Relaxed surfaces of Rh3YC (Pm-3m)

Miller indices refer to the conventional cell with roughly a = 4.2 Å. A slab's termination, or an adsorbate's site, needn't be the most stable one. Unless it was free, the lattice is the bulk crystal's, which may come from another functional.

A (100) slab (4 C, 12 Rh and 4 Y atoms), relaxed in r2SCAN with the first 10 atoms held:
20
Lattice="4.1507 0 0 0 4.1507 0 0 0 29.8274" pbc="T T F"
Rh 2.075 0 11.801
Rh 0 2.075 11.801
C 2.075 2.075 11.801
Y 0 0 13.876
Rh 2.075 2.075 13.876
Rh 2.075 0 15.951
Rh 0 2.075 15.951
C 2.075 2.075 15.951
Y 0 0 18.027
Rh 2.075 2.075 18.027
C 2.075 2.075 7.594
Rh 2.075 0 7.752
Rh 0 2.075 7.752
Y 0 0 9.682
Rh 2.075 2.075 9.752
Rh 2.075 0 20.075
Rh 0 2.075 20.075
C 2.075 2.075 20.176
Rh 2.075 2.075 22.105
Y 0 0 22.187

A (111) slab (12 C, 36 Rh and 12 Y atoms), relaxed in r2SCAN:
60
Lattice="5.8699 0 0 0 10.167 0 0 0 29.6784" pbc="T T F"
C 0 10.163 7.985
Y 0 3.474 8.743
Y 2.935 8.429 8.734
Rh 2.935 3.567 8.902
Rh 1.42 0.811 8.981
Rh 4.45 0.811 8.981
Rh 1.545 5.942 8.982
Rh 4.325 5.942 8.982
Rh 0 8.545 8.999
C 2.935 1.925 9.861
C 0 6.649 9.897
Rh 2.935 0.014 11.223
Rh 1.466 2.542 11.23
Rh 4.404 2.542 11.23
Rh 1.486 7.63 11.241
Rh 4.383 7.63 11.241
Y 0 0.002 11.319
Rh 0 5.062 11.269
Y 2.935 5.088 11.285
C 2.935 8.526 12.344
C 0 3.361 12.432
Y 2.935 1.691 13.614
Y 0 6.781 13.621
Rh 0 1.712 13.665
Rh 1.452 4.223 13.676
Rh 4.418 4.223 13.676
Rh 2.935 6.799 13.665
Rh 1.483 9.31 13.663
Rh 4.387 9.31 13.663
C 2.935 5.121 14.814
C 0 10.13 14.865
Rh 1.483 0.86 16.003
Rh 4.387 0.86 16.003
Rh 2.935 3.372 16.013
Rh 1.452 5.941 16.015
Rh 4.417 5.941 16.015
Rh 0 8.452 16.013
Y 0 3.392 16.065
Y 2.935 8.469 16.057
C 2.935 1.722 17.246
C 0 6.724 17.334
Rh 2.935 0.022 18.409
Rh 1.469 2.541 18.448
Rh 4.401 2.541 18.448
Y 2.935 5.082 18.359
Rh 1.449 7.62 18.437
Rh 4.421 7.62 18.437
Y 0 10.162 18.393
Rh 0 5.07 18.455
C 0 3.159 19.817
C 2.935 8.601 19.781
Rh 1.515 4.273 20.697
Rh 4.355 4.273 20.697
Rh 2.935 6.706 20.679
Rh 1.39 9.308 20.696
Rh 4.479 9.308 20.696
Rh 0 1.517 20.776
Y 2.935 1.609 20.936
Y 0 6.821 20.944
C 2.935 5.087 21.694

A (110) slab (10 C, 30 Rh and 10 Y atoms), relaxed in r2SCAN:
50
Lattice="5.8699 0 0 0 8.3013 0 0 0 29.9748" pbc="T T F"
Rh 1.389 6.226 7.869
Rh 4.481 6.226 7.869
C 2.935 6.226 8.986
Y 0 0.044 9.054
Y 0 4.107 9.054
Rh 2.935 0.106 9.249
C 2.935 2.075 9.156
Rh 2.935 4.045 9.249
Rh 1.465 2.075 10.587
Rh 4.405 2.075 10.587
Rh 1.414 6.226 10.556
Rh 4.456 6.226 10.556
Rh 0 0.035 12.035
Rh 0 4.116 12.035
C 0 6.226 12.014
Y 2.935 0 12.057
C 0 2.075 12.071
Y 2.935 4.15 12.057
Rh 1.469 6.226 13.489
Rh 4.401 6.226 13.489
Rh 1.458 2.075 13.559
Rh 4.412 2.075 13.559
Y 0 0 14.987
Rh 2.935 0 14.987
C 2.935 2.075 15.007
Y 0 4.151 14.987
Rh 2.935 4.151 14.987
C 2.935 6.226 14.968
Rh 1.458 6.226 16.416
Rh 4.412 6.226 16.416
Rh 1.469 2.075 16.486
Rh 4.401 2.075 16.486
Y 2.935 0 17.918
Rh 0 4.186 17.94
Y 2.935 4.151 17.918
C 0 6.226 17.904
Rh 0 8.266 17.94
C 0 2.075 17.961
Rh 1.414 2.075 19.419
Rh 4.456 2.075 19.419
Rh 1.465 6.226 19.388
Rh 4.405 6.226 19.388
Rh 2.935 4.257 20.726
Rh 2.935 8.195 20.726
C 2.935 6.226 20.819
Y 0 4.194 20.921
Y 0 8.258 20.921
C 2.935 2.075 20.989
Rh 1.389 2.075 22.106
Rh 4.481 2.075 22.106

A (221) slab (16 C, 48 Rh and 16 Y atoms), relaxed in r2SCAN:
80
Lattice="5.8699 0 0 0 17.6098 0 0 0 26.3685" pbc="T T F"
Y 0 17.452 7.718
Rh 2.935 17.602 7.932
C 2.935 1.824 8.427
Rh 1.408 6.169 8.406
Rh 4.462 6.169 8.406
Rh 1.541 15.256 8.528
Rh 4.329 15.256 8.528
C 0 10.929 8.639
Y 0 3.811 8.879
Y 2.935 12.807 8.943
Rh 2.935 3.694 9.114
Rh 0 12.749 9.244
C 2.935 5.794 9.492
C 0 14.785 9.606
Rh 1.403 1.449 9.719
Rh 4.467 1.449 9.719
Rh 1.438 10.423 9.788
Rh 4.432 10.423 9.788
Y 0 7.856 10.186
Rh 2.935 7.757 10.409
Rh 0 16.676 10.524
Y 2.935 16.655 10.551
Rh 1.415 5.346 10.979
Rh 4.455 5.346 10.979
C 2.935 9.653 11.022
C 0 0.964 11.209
Rh 1.479 14.205 11.178
Rh 4.391 14.205 11.178
Rh 0 2.907 11.75
Y 2.935 2.889 11.78
Rh 2.935 11.757 11.795
Y 0 11.771 11.891
C 0 4.942 12.397
Rh 1.471 9.267 12.413
Rh 4.399 9.267 12.413
C 2.935 13.661 12.486
Rh 1.445 0.491 12.636
Rh 4.425 0.491 12.636
Rh 0 6.881 13.041
Y 2.935 6.843 13.088
Rh 2.935 15.621 13.327
Y 0 15.659 13.281
Rh 1.49 4.4 13.733
Rh 4.379 4.4 13.733
C 0 8.84 13.883
Rh 1.464 13.234 13.956
Rh 4.406 13.234 13.956
C 2.935 17.56 13.971
Y 2.935 10.73 14.478
Y 0 2.002 14.589
Rh 2.935 1.984 14.618
Rh 0 10.744 14.573
C 2.935 3.927 15.159
Rh 1.456 8.297 15.19
Rh 4.414 8.297 15.19
C 0 12.848 15.346
Rh 1.52 17.155 15.39
Rh 4.35 17.155 15.39
Y 0 5.846 15.818
Rh 2.935 5.825 15.844
Rh 0 14.744 15.96
Y 2.935 14.646 16.182
Rh 1.532 3.442 16.65
Rh 4.338 3.442 16.65
Rh 1.497 12.079 16.581
Rh 4.373 12.079 16.581
C 2.935 7.716 16.762
C 0 16.707 16.877
Rh 2.935 9.753 17.124
Rh 0 1.197 17.254
Y 0 9.695 17.425
Y 2.935 1.081 17.489
C 2.935 11.573 17.73
Rh 1.394 7.245 17.84
Rh 4.476 7.245 17.84
C 0 3.068 17.942
Rh 1.527 16.332 17.963
Rh 4.343 16.332 17.963
Rh 0 4.899 18.436
Y 2.935 5.05 18.65
